Relaxed structures from a DFT study of Al substituting for Ti at the coincidence interface of C54 TiSi2(001) with Ta-terminated WC-type TaN(0001)

They can include metastable forms and reference structures, such as a clean host or a free molecule. Learned potentials proposed many of the starting structures, and made any amorphous part.

A periodic cell (AlN57Si84Ta76Ti41), relaxed in r2SCAN with the first 59 atoms held:
259
Lattice="11.873 4.1324 0 2.3153 12.3972 0 0.4343 0.3208 24.1686" pbc="T T T"
Si 9.677 5.184 0.043
Si 1.862 6.778 0.019
Si 11.534 9.243 0.044
Si 6.886 9.517 0.03
Si 9.254 13.651 0
Si 4.654 2.365 0.056
Si 4.646 5.151 0.074
Si 6.914 6.719 0.055
Si 11.966 6.687 0.053
Ti 7.105 4.066 0.214
Ti 4.449 7.797 0.209
Si 2.211 9.549 0.192
Ti 6.93 12.13 0.25
Si 11.642 14.684 0.176
Ti 2.358 3.856 0.275
Ti 9.185 8.05 0.252
Ti 11.47 12.011 0.262
Ti 2.332 12.211 0.251
Si 2.337 1.17 0.476
Si 9.191 10.695 0.472
N 4.454 2.196 20.539
N 1.575 2.393 20.547
N 8.96 4.377 20.502
N 6.085 4.59 20.497
N 3.201 4.788 20.518
N 10.556 6.762 20.51
N 7.686 6.989 20.485
N 4.837 7.207 20.481
N 1.982 7.398 20.511
N 12.201 9.172 20.499
N 9.325 9.377 20.541
N 6.466 9.595 20.469
N 3.54 9.807 20.475
N 8.063 11.978 20.526
N 5.159 12.203 20.525
N 12.563 14.166 20.527
N 9.671 14.342 20.477
N 14.159 16.542 20.509
N 10.945 11.767 20.552
Ta 7.452 3.585 21.884
Ta 4.952 8.907 21.865
Ta 6.556 11.261 21.943
Ta 8.157 13.649 21.947
Ta 4.6 3.892 22.011
Ta 1.677 4.059 21.974
Ta 11.893 5.793 21.985
Ta 8.993 6.063 21.969
Ta 6.201 6.26 21.992
Ta 3.402 6.442 21.974
Ta 10.73 8.451 21.969
Ta 7.803 8.623 21.984
Ta 2.095 9.028 22.011
Ta 12.369 10.837 21.98
Ta 3.634 11.432 21.972
Ta 11.091 13.462 21.982
Ta 12.641 15.888 22.016
Ta 2.965 1.464 22.104
Ta 9.436 11.041 22.095
Si 5.025 10.939 24.163
Ti 3.356 5.913 2.216
Ti 8.178 5.917 2.209
Si 8.242 3.174 2.304
Si 0.97 4.547 2.296
Si 5.743 4.511 2.287
Si 10.535 4.497 2.31
Si 5.789 7.314 2.285
Si 10.561 7.294 2.264
Si 3.287 8.652 2.297
Ti 5.717 10.042 2.283
Si 12.854 11.465 2.324
Ti 8.125 14.19 2.307
Ti 1.022 1.814 2.396
Si 3.482 3.147 2.382
Si 8.048 8.69 2.358
Ti 10.506 10.021 2.391
Si 3.416 11.444 2.38
Si 8.092 11.462 2.421
Si 5.757 12.779 2.424
Si 10.429 12.79 2.405
Ti 12.86 14.182 2.374
Si 8.12 4.535 4.435
Ti 5.767 5.903 4.443
Ti 10.539 5.913 4.433
Si 3.413 7.278 4.427
Si 8.186 7.282 4.415
Si 5.697 8.631 4.422
Si 1.005 0.386 4.481
Ti 3.412 1.788 4.517
Si 1.065 3.209 4.502
Si 5.836 3.195 4.469
Si 3.356 4.537 4.453
Si 10.475 8.619 4.484
Ti 3.357 10.019 4.462
Ti 8.111 10.035 4.492
Ti 12.876 10.042 4.471
Si 5.756 11.402 4.475
Si 10.514 11.431 4.495
Si 8.076 12.818 4.498
Si 12.834 12.786 4.484
Ti 10.483 14.208 4.488
Si 12.882 15.575 4.483
Ti 6.937 7.96 6.538
Si 2.162 2.463 6.641
Si 6.916 2.455 6.648
Ti 4.583 3.824 6.62
Ti 9.339 3.834 6.618
Si 2.236 5.192 6.621
Si 6.99 5.211 6.606
Si 11.748 5.261 6.582
Si 9.286 6.547 6.556
Si 4.516 6.554 6.585
Ti 2.184 7.933 6.588
Ti 11.687 7.969 6.629
Si 4.588 9.317 6.558
Si 9.346 9.354 6.586
Si 2.147 10.702 6.579
Si 6.901 10.741 6.584
Si 11.651 10.709 6.612
Ti 4.553 12.106 6.577
Ti 9.296 12.119 6.602
Si 6.976 13.508 6.629
Si 11.698 13.481 6.599
Si 6.91 9.369 8.63
Si 4.561 10.669 8.642
Si 2.28 1.056 8.703
Si 4.63 5.23 8.745
Si 2.127 6.532 8.748
Si 6.876 6.611 8.671
Ti 9.344 7.926 8.675
Si 2.234 9.351 8.681
Si 9.256 10.708 8.687
Si 9.436 13.492 8.729
Ti 14.027 16.25 8.67
Si 4.5 2.41 8.773
Ti 7.024 3.853 8.844
Si 9.396 5.233 8.759
Si 11.676 6.583 8.793
Ti 4.541 7.952 8.755
Si 11.696 9.373 8.772
Ti 6.919 12.087 8.775
Ti 11.7 12.1 8.75
Si 11.651 14.813 8.767
Ti 2.202 3.817 8.864
Si 7.994 8.585 10.581
Si 3.408 11.379 10.596
Ti 1.177 1.719 10.818
Ti 3.363 5.689 10.846
Ti 8.014 5.976 10.795
Ti 10.26 9.879 10.819
Ti 5.765 10.017 10.816
Ti 12.962 14.188 10.825
Al 8.325 14.461 10.757
Si 13.143 11.521 10.896
Si 8.666 3.372 11.028
Si 10.821 4.612 11.034
Si 5.77 4.681 10.999
Si 10.36 7.157 11.036
Si 5.715 7.416 11.003
Si 3.356 3.08 11.064
Si 3.449 8.565 11.076
Si 12.587 8.792 11.052
Si 8.092 11.677 11.102
Si 10.797 12.359 11.104
Si 5.581 12.54 11.105
Ta 7.828 8.658 13.131
Ta 3.679 11.479 13.141
Ta 4.564 3.873 13.247
Ta 6.183 6.225 13.244
Ta 12.322 10.804 13.23
Ta 2.949 1.51 13.265
Ta 7.396 3.652 13.251
Ta 1.765 4.057 13.295
Ta 11.926 5.805 13.286
Ta 9.113 6.056 13.261
Ta 10.751 8.445 13.264
Ta 4.949 8.859 13.284
Ta 2.032 9.063 13.287
Ta 9.478 11.085 13.256
Ta 6.544 11.272 13.296
Ta 11.049 13.519 13.295
Ta 8.159 13.64 13.294
Ta 12.625 15.802 13.286
Ta 3.303 6.526 13.356
N 4.462 2.203 14.74
N 1.578 2.406 14.749
N 8.943 4.371 14.726
N 6.068 4.599 14.736
N 10.582 6.784 14.746
N 7.71 6.989 14.684
N 4.841 7.203 14.75
N 12.229 9.152 14.737
N 9.326 9.385 14.685
N 6.451 9.596 14.705
N 3.554 9.82 14.715
N 10.945 11.786 14.728
N 8.059 11.985 14.743
N 5.157 12.211 14.71
N 9.648 14.388 14.746
N 14.156 16.543 14.714
N 3.217 4.823 14.754
N 1.915 7.424 14.767
N 12.557 14.161 14.759
Ta 7.827 8.654 16.136
Ta 3.669 11.48 16.15
Ta 2.966 1.471 16.179
Ta 7.462 3.65 16.166
Ta 4.582 3.864 16.179
Ta 1.707 4.08 16.185
Ta 11.959 5.823 16.176
Ta 9.08 6.046 16.16
Ta 6.208 6.265 16.16
Ta 3.324 6.478 16.187
Ta 10.701 8.437 16.168
Ta 4.945 8.873 16.16
Ta 2.058 9.09 16.179
Ta 12.315 10.828 16.176
Ta 9.437 11.043 16.169
Ta 6.556 11.261 16.165
Ta 11.045 13.436 16.182
Ta 8.162 13.653 16.177
Ta 12.658 15.831 16.175
N 4.463 2.194 17.633
N 1.587 2.41 17.635
N 8.964 4.374 17.614
N 6.084 4.59 17.616
N 3.205 4.803 17.632
N 10.579 6.768 17.62
N 7.705 6.989 17.607
N 4.827 7.202 17.613
N 1.942 7.418 17.629
N 12.199 9.158 17.627
N 9.32 9.379 17.615
N 6.446 9.595 17.604
N 3.557 9.817 17.61
N 10.934 11.765 17.628
N 8.056 11.982 17.623
N 5.167 12.205 17.62
N 12.55 14.16 17.628
N 9.664 14.373 17.623
N 14.161 16.551 17.619
Ta 4.943 8.87 19.045
Ta 2.964 1.468 19.099
Ta 7.466 3.642 19.057
Ta 4.583 3.857 19.081
Ta 1.703 4.077 19.084
Ta 11.955 5.821 19.08
Ta 9.081 6.041 19.065
Ta 6.202 6.256 19.058
Ta 3.328 6.467 19.074
Ta 10.698 8.435 19.075
Ta 7.826 8.656 19.056
Ta 2.059 9.085 19.075
Ta 12.32 10.823 19.081
Ta 9.441 11.04 19.094
Ta 6.556 11.262 19.065
Ta 3.669 11.479 19.065
Ta 11.053 13.426 19.079
Ta 8.166 13.645 19.074
Ta 12.661 15.824 19.076

A slab (N57Si84Ta76Ti42), relaxed in r2SCAN with the first 59 atoms held:
259
Lattice="11.873 4.1324 0 2.3153 12.3972 0 0 0 34.83" pbc="T T F"
N 11.844 4.145 13.745
N 8.96 4.377 13.738
N 6.085 4.59 13.733
N 10.556 6.762 13.746
N 7.686 6.989 13.721
N 4.837 7.207 13.717
N 1.982 7.398 13.747
N 12.201 9.172 13.735
N 6.466 9.595 13.705
N 3.54 9.807 13.711
N 9.671 14.342 13.713
N 4.454 2.196 13.775
N 1.575 2.393 13.783
N 3.201 4.788 13.754
N 9.325 9.377 13.777
N 10.945 11.767 13.788
N 8.063 11.978 13.762
N 5.159 12.203 13.761
N 12.563 14.166 13.763
Ta 7.452 3.585 15.12
Ta 4.952 8.907 15.101
Ta 4.6 3.892 15.247
Ta 1.677 4.059 15.21
Ta 11.893 5.793 15.221
Ta 8.993 6.063 15.205
Ta 6.201 6.26 15.228
Ta 3.402 6.441 15.21
Ta 10.729 8.451 15.205
Ta 7.803 8.623 15.22
Ta 2.095 9.028 15.248
Ta 12.369 10.837 15.216
Ta 6.556 11.261 15.179
Ta 3.634 11.432 15.209
Ta 11.091 13.462 15.218
Ta 8.157 13.649 15.183
Ta 2.965 1.464 15.34
Ta 9.436 11.041 15.331
Ta 12.641 15.888 15.252
Si 10.111 5.505 17.448
Si 2.296 7.098 17.424
Si 11.968 9.564 17.449
Si 7.32 9.838 17.435
Si 5.024 10.939 17.399
Si 9.688 13.972 17.405
Si 5.088 2.686 17.46
Si 5.08 5.471 17.479
Si 7.348 7.04 17.46
Si 12.4 7.008 17.458
Ti 7.539 4.386 17.619
Ti 4.884 8.118 17.614
Si 2.646 9.87 17.597
Si 12.076 15.005 17.581
Ti 2.792 4.176 17.679
Ti 9.619 8.371 17.657
Ti 11.904 12.332 17.666
Ti 2.766 12.532 17.655
Ti 7.364 12.45 17.655
Si 2.771 1.491 17.88
Si 9.625 11.016 17.877
Ta 2.973 1.469 6.51
Ta 7.47 3.642 6.503
Ta 4.588 3.86 6.507
Ta 1.707 4.078 6.51
Ta 11.966 5.819 6.509
Ta 9.086 6.036 6.504
Ta 6.204 6.253 6.501
Ta 3.323 6.47 6.504
Ta 10.701 8.429 6.508
Ta 7.821 8.647 6.503
Ta 4.939 8.864 6.5
Ta 2.058 9.081 6.504
Ta 12.315 10.82 6.508
Ta 9.436 11.039 6.509
Ta 6.555 11.258 6.506
Ta 3.673 11.475 6.505
Ta 11.05 13.43 6.507
Ta 8.169 13.648 6.508
Ta 12.666 15.823 6.506
N 4.471 2.192 7.983
N 1.591 2.411 7.985
N 11.849 4.152 7.981
N 8.969 4.368 7.977
N 6.086 4.585 7.976
N 3.206 4.802 7.981
N 10.585 6.762 7.981
N 7.704 6.979 7.975
N 4.822 7.195 7.974
N 1.941 7.413 7.979
N 12.2 9.153 7.983
N 9.32 9.373 7.981
N 6.439 9.59 7.975
N 3.556 9.807 7.976
N 10.934 11.763 7.983
N 8.055 11.981 7.982
N 5.172 12.2 7.981
N 12.549 14.155 7.98
N 9.668 14.371 7.98
Ta 2.971 1.469 9.411
Ta 7.468 3.642 9.397
Ta 4.586 3.859 9.404
Ta 1.706 4.077 9.408
Ta 11.964 5.819 9.407
Ta 9.084 6.036 9.399
Ta 6.204 6.253 9.395
Ta 3.322 6.469 9.399
Ta 10.7 8.429 9.405
Ta 7.821 8.647 9.398
Ta 4.939 8.864 9.392
Ta 2.057 9.08 9.4
Ta 12.316 10.82 9.406
Ta 9.436 11.039 9.409
Ta 6.554 11.258 9.401
Ta 3.672 11.475 9.401
Ta 11.05 13.429 9.404
Ta 8.168 13.647 9.404
Ta 12.665 15.823 9.402
N 4.823 7.195 10.845
N 6.442 9.592 10.847
N 3.555 9.808 10.849
N 4.466 2.191 10.867
N 1.59 2.409 10.869
N 11.846 4.152 10.86
N 8.968 4.368 10.852
N 6.084 4.584 10.852
N 3.205 4.799 10.859
N 10.582 6.762 10.859
N 7.703 6.98 10.851
N 1.944 7.412 10.858
N 12.2 9.154 10.862
N 9.322 9.376 10.861
N 10.935 11.762 10.865
N 8.057 11.98 10.861
N 5.17 12.204 10.863
N 12.551 14.155 10.86
N 9.668 14.368 10.855
Ta 2.965 1.468 12.334
Ta 7.467 3.639 12.291
Ta 4.583 3.855 12.313
Ta 1.704 4.075 12.317
Ta 11.957 5.819 12.316
Ta 9.081 6.037 12.303
Ta 6.2 6.252 12.294
Ta 3.327 6.464 12.304
Ta 10.699 8.433 12.312
Ta 7.825 8.654 12.299
Ta 4.942 8.866 12.281
Ta 2.059 9.081 12.308
Ta 12.321 10.821 12.314
Ta 9.442 11.039 12.332
Ta 6.557 11.261 12.303
Ta 3.67 11.477 12.304
Ta 11.054 13.424 12.311
Ta 8.168 13.643 12.307
Ta 12.662 15.821 12.311
Ti 3.792 6.25 19.619
Ti 8.613 6.256 19.618
Si 8.686 3.513 19.706
Si 6.183 4.848 19.686
Si 10.972 4.84 19.722
Si 1.404 4.876 19.695
Si 11 7.625 19.681
Si 6.229 7.655 19.691
Si 3.727 8.99 19.703
Ti 6.155 10.379 19.697
Si 13.292 11.802 19.724
Ti 8.566 14.522 19.712
Ti 1.462 2.147 19.805
Si 3.918 3.479 19.781
Si 8.489 9.027 19.77
Ti 10.943 10.355 19.8
Si 3.856 11.782 19.791
Si 8.532 11.794 19.829
Si 6.195 13.109 19.831
Si 10.865 13.124 19.804
Ti 13.3 14.52 19.778
Si 3.786 4.879 21.843
Si 8.55 4.878 21.834
Ti 6.203 6.246 21.836
Si 3.846 7.625 21.826
Si 8.612 7.627 21.839
Si 6.132 8.969 21.842
Si 1.452 0.724 21.9
Ti 3.85 2.131 21.917
Si 1.505 3.546 21.906
Si 6.273 3.532 21.863
Ti 1.435 6.25 21.865
Ti 10.971 6.252 21.867
Si 10.899 8.954 21.897
Ti 3.789 10.365 21.875
Ti 8.551 10.371 21.911
Si 6.194 11.745 21.895
Si 10.946 11.778 21.895
Si 13.271 13.122 21.88
Si 8.519 13.154 21.906
Ti 10.919 14.547 21.884
Si 13.322 15.912 21.888
Si 4.967 6.916 23.949
Si 0.315 1.438 24.01
Si 2.603 2.803 24.038
Si 7.373 2.813 24.025
Ti 5.017 4.188 23.988
Ti 9.775 4.197 23.994
Si 2.663 5.562 24.016
Si 7.428 5.574 23.997
Si 9.72 6.934 23.992
Ti 2.628 8.309 23.99
Ti 7.372 8.31 23.98
Ti 12.131 8.312 24.024
Si 5.028 9.701 23.968
Si 9.791 9.697 24.029
Si 2.579 11.071 24.015
Si 7.338 11.067 24.001
Si 12.092 11.055 23.984
Ti 4.991 12.457 24.013
Ti 9.737 12.454 24.019
Si 12.144 13.841 23.978
Si 7.391 13.85 24.004
Si 5.051 2.792 26.124
Si 4.993 5.593 26.104
Si 9.789 5.578 26.124
Si 2.553 6.943 26.14
Si 7.308 6.949 26.132
Si 12.131 6.919 26.144
Ti 4.979 8.304 26.088
Si 2.676 9.699 26.14
Si 7.381 9.726 26.115
Si 12.097 9.733 26.128
Si 4.98 11.029 26.119
Ti 7.38 12.461 26.122
Ti 12.115 12.453 26.103
Si 12.13 15.175 26.11
Si 2.732 1.423 26.165
Ti 2.631 4.182 26.227
Ti 7.41 4.199 26.216
Ti 9.74 8.303 26.195
Si 9.678 11.062 26.164
Ti 2.619 12.458 26.194
Si 9.805 13.831 26.159
Ti 1.516 2.116 28.244
Si 6.003 5.003 28.249
Ti 3.73 6.232 28.247
Ti 8.515 6.247 28.217
Si 8.382 9.01 28.234
Si 3.975 11.746 28.237
Si 4.032 3.381 28.264
Si 8.794 3.367 28.253
Si 10.792 4.944 28.277
Si 1.247 5.002 28.26
Si 11.111 7.552 28.287
Si 6.124 7.67 28.299
Si 3.841 8.931 28.281
Ti 6.182 10.382 28.296
Ti 10.857 10.375 28.285
Si 8.527 11.838 28.306
Si 13.246 11.835 28.309
Si 6.223 13.097 28.324
Si 10.999 13.072 28.317
Ti 8.627 14.545 28.259
Ti 13.381 14.532 28.263

A slab (AlN57Si84Ta76Ti41), relaxed in r2SCAN with the first 59 atoms held:
259
Lattice="11.873 4.1324 0 2.3153 12.3972 0 0 0 34.83" pbc="T T F"
N 11.844 4.145 13.745
N 8.96 4.377 13.738
N 6.085 4.59 13.733
N 10.556 6.762 13.746
N 7.686 6.989 13.722
N 4.837 7.207 13.717
N 1.982 7.398 13.747
N 12.201 9.172 13.735
N 6.466 9.595 13.705
N 3.54 9.807 13.711
N 9.671 14.342 13.713
N 4.454 2.196 13.775
N 1.575 2.393 13.783
N 3.201 4.788 13.755
N 9.325 9.377 13.777
N 10.945 11.767 13.788
N 8.063 11.978 13.762
N 5.159 12.203 13.761
N 12.563 14.166 13.763
Ta 7.452 3.585 15.12
Ta 4.952 8.907 15.101
Ta 4.6 3.892 15.247
Ta 1.677 4.059 15.21
Ta 11.893 5.793 15.221
Ta 8.993 6.063 15.205
Ta 6.201 6.26 15.228
Ta 3.402 6.442 15.21
Ta 10.73 8.451 15.205
Ta 7.803 8.623 15.22
Ta 2.095 9.028 15.248
Ta 12.369 10.837 15.216
Ta 6.556 11.261 15.179
Ta 3.634 11.432 15.209
Ta 11.091 13.462 15.218
Ta 8.157 13.649 15.183
Ta 2.965 1.464 15.34
Ta 9.436 11.041 15.331
Ta 12.641 15.888 15.252
Si 10.111 5.504 17.448
Si 2.297 7.098 17.423
Si 11.968 9.564 17.449
Si 7.32 9.838 17.435
Si 5.025 10.939 17.399
Si 9.688 13.972 17.405
Si 5.088 2.686 17.46
Si 5.08 5.472 17.479
Si 7.348 7.04 17.46
Si 12.4 7.008 17.458
Ti 7.539 4.386 17.619
Ti 4.884 8.118 17.614
Si 2.646 9.87 17.597
Si 12.076 15.005 17.581
Ti 2.792 4.176 17.679
Ti 9.619 8.371 17.657
Ti 11.904 12.332 17.666
Ti 2.766 12.532 17.655
Ti 7.364 12.45 17.655
Si 2.771 1.491 17.88
Si 9.625 11.016 17.877
Al 1.812 5.74 4.422
Ta 2.972 1.463 6.51
Ta 7.471 3.64 6.5
Ta 4.595 3.855 6.498
Ta 1.705 4.038 6.51
Ta 11.965 5.811 6.509
Ta 9.083 6.037 6.5
Ta 6.211 6.256 6.502
Ta 3.358 6.487 6.503
Ta 10.695 8.425 6.499
Ta 7.82 8.642 6.504
Ta 4.946 8.867 6.499
Ta 2.058 9.089 6.496
Ta 12.281 10.843 6.509
Ta 9.429 11.043 6.508
Ta 6.554 11.258 6.496
Ta 3.671 11.479 6.506
Ta 11.044 13.434 6.508
Ta 8.173 13.648 6.509
Ta 12.668 15.825 6.502
N 4.476 2.19 7.979
N 1.591 2.397 7.987
N 11.848 4.154 7.982
N 8.969 4.368 7.975
N 6.089 4.581 7.972
N 3.213 4.798 7.973
N 10.58 6.761 7.976
N 7.703 6.977 7.976
N 4.835 7.202 7.976
N 1.942 7.421 7.971
N 12.192 9.15 7.975
N 9.316 9.37 7.976
N 6.438 9.592 7.973
N 3.556 9.813 7.972
N 10.923 11.771 7.986
N 8.054 11.979 7.98
N 5.174 12.202 7.98
N 12.551 14.16 7.975
N 9.671 14.371 7.981
Ta 2.973 1.468 9.413
Ta 7.469 3.642 9.398
Ta 4.587 3.858 9.403
Ta 1.707 4.078 9.407
Ta 11.963 5.819 9.409
Ta 9.084 6.036 9.399
Ta 6.204 6.252 9.397
Ta 3.322 6.469 9.399
Ta 10.699 8.428 9.404
Ta 7.82 8.647 9.399
Ta 4.939 8.866 9.393
Ta 2.058 9.081 9.399
Ta 12.316 10.82 9.406
Ta 9.434 11.038 9.411
Ta 6.554 11.258 9.4
Ta 3.672 11.475 9.403
Ta 11.051 13.43 9.407
Ta 8.168 13.647 9.406
Ta 12.665 15.823 9.403
N 4.823 7.195 10.845
N 6.442 9.593 10.846
N 3.554 9.808 10.849
N 4.466 2.192 10.867
N 1.59 2.409 10.869
N 11.846 4.152 10.86
N 8.968 4.368 10.852
N 6.084 4.583 10.852
N 3.205 4.799 10.858
N 10.582 6.763 10.859
N 7.703 6.98 10.851
N 1.944 7.412 10.856
N 12.2 9.154 10.86
N 9.322 9.375 10.861
N 10.935 11.761 10.864
N 8.057 11.979 10.861
N 5.171 12.204 10.863
N 12.552 14.155 10.859
N 9.669 14.369 10.855
Ta 2.965 1.468 12.335
Ta 7.467 3.639 12.292
Ta 4.583 3.856 12.313
Ta 1.704 4.075 12.316
Ta 11.957 5.82 12.316
Ta 9.082 6.037 12.303
Ta 6.2 6.252 12.295
Ta 3.327 6.464 12.303
Ta 10.699 8.433 12.312
Ta 7.825 8.654 12.3
Ta 4.942 8.866 12.282
Ta 2.059 9.081 12.307
Ta 12.321 10.821 12.313
Ta 9.443 11.039 12.332
Ta 6.557 11.261 12.303
Ta 3.67 11.477 12.305
Ta 11.054 13.424 12.312
Ta 8.168 13.643 12.308
Ta 12.662 15.821 12.312
Ti 3.794 6.252 19.626
Ti 8.616 6.259 19.615
Si 8.682 3.515 19.7
Si 10.973 4.838 19.718
Si 1.407 4.878 19.698
Si 6.186 4.856 19.689
Si 11.002 7.625 19.674
Si 6.23 7.659 19.696
Si 3.72 8.98 19.714
Ti 6.151 10.377 19.699
Si 13.294 11.797 19.729
Ti 8.564 14.525 19.713
Ti 1.463 2.148 19.802
Si 3.918 3.49 19.791
Si 8.486 9.028 19.77
Ti 10.944 10.354 19.797
Si 3.85 11.778 19.792
Si 8.528 11.791 19.828
Si 6.192 13.107 19.832
Si 10.862 13.115 19.799
Ti 13.295 14.513 19.778
Si 8.547 4.883 21.821
Ti 6.187 6.258 21.845
Si 8.61 7.632 21.837
Si 1.456 0.726 21.89
Ti 3.851 2.128 21.918
Si 1.513 3.548 21.899
Si 6.257 3.541 21.864
Si 3.782 4.883 21.873
Ti 1.442 6.246 21.873
Ti 10.964 6.257 21.854
Si 3.854 7.625 21.864
Si 6.119 8.97 21.856
Si 10.902 8.953 21.896
Ti 3.797 10.361 21.883
Ti 8.554 10.369 21.912
Si 6.196 11.74 21.897
Si 10.954 11.773 21.894
Si 13.283 13.113 21.892
Si 8.522 13.152 21.899
Ti 10.922 14.542 21.865
Si 13.315 15.912 21.874
Si 0.309 1.456 23.975
Si 2.623 2.814 24.039
Si 7.375 2.789 23.971
Ti 5.037 4.216 24.029
Ti 9.768 4.198 23.983
Si 7.412 5.586 23.954
Si 4.946 6.908 24.042
Si 9.727 6.938 24
Ti 2.61 8.284 24.037
Ti 7.369 8.31 23.985
Ti 12.15 8.323 24.021
Si 5.012 9.689 24.021
Si 9.799 9.694 24.026
Si 2.582 11.08 23.975
Si 7.331 11.05 23.997
Si 12.108 11.05 23.988
Ti 4.98 12.45 24.008
Ti 9.738 12.444 24.011
Si 7.375 13.823 24.002
Si 12.132 13.845 23.975
Si 2.696 5.593 24.058
Si 2.738 1.432 26.149
Si 5.096 2.762 26.105
Ti 7.406 4.191 26.075
Si 9.83 5.566 26.129
Si 7.388 6.898 26.088
Si 12.157 6.914 26.118
Si 2.541 9.75 26.095
Si 7.363 9.708 26.11
Si 12.12 9.738 26.114
Si 4.908 11.07 26.141
Ti 7.356 12.421 26.12
Ti 2.603 12.476 26.101
Ti 12.108 12.452 26.089
Si 9.787 13.839 26.144
Si 12.045 15.202 26.128
Ti 2.638 4.162 26.233
Ti 5.005 8.341 26.22
Ti 9.759 8.313 26.204
Si 9.685 11.065 26.154
Si 4.944 5.589 26.352
Si 2.706 6.916 26.363
Ti 1.569 2.178 28.242
Si 4.099 3.333 28.2
Si 8.584 3.579 28.246
Si 1.213 4.981 28.228
Ti 8.652 6.292 28.24
Si 6.436 7.524 28.211
Si 3.547 9.183 28.19
Ti 6.072 10.32 28.229
Si 6.33 4.795 28.324
Si 10.989 4.852 28.285
Si 11.128 7.498 28.253
Si 8.39 9.136 28.252
Ti 10.869 10.345 28.262
Si 8.526 11.782 28.304
Si 13.192 11.849 28.331
Si 3.766 11.861 28.3
Si 6.184 13.041 28.309
Si 10.93 13.061 28.259
Ti 8.605 14.475 28.297
Ti 13.223 14.562 28.287
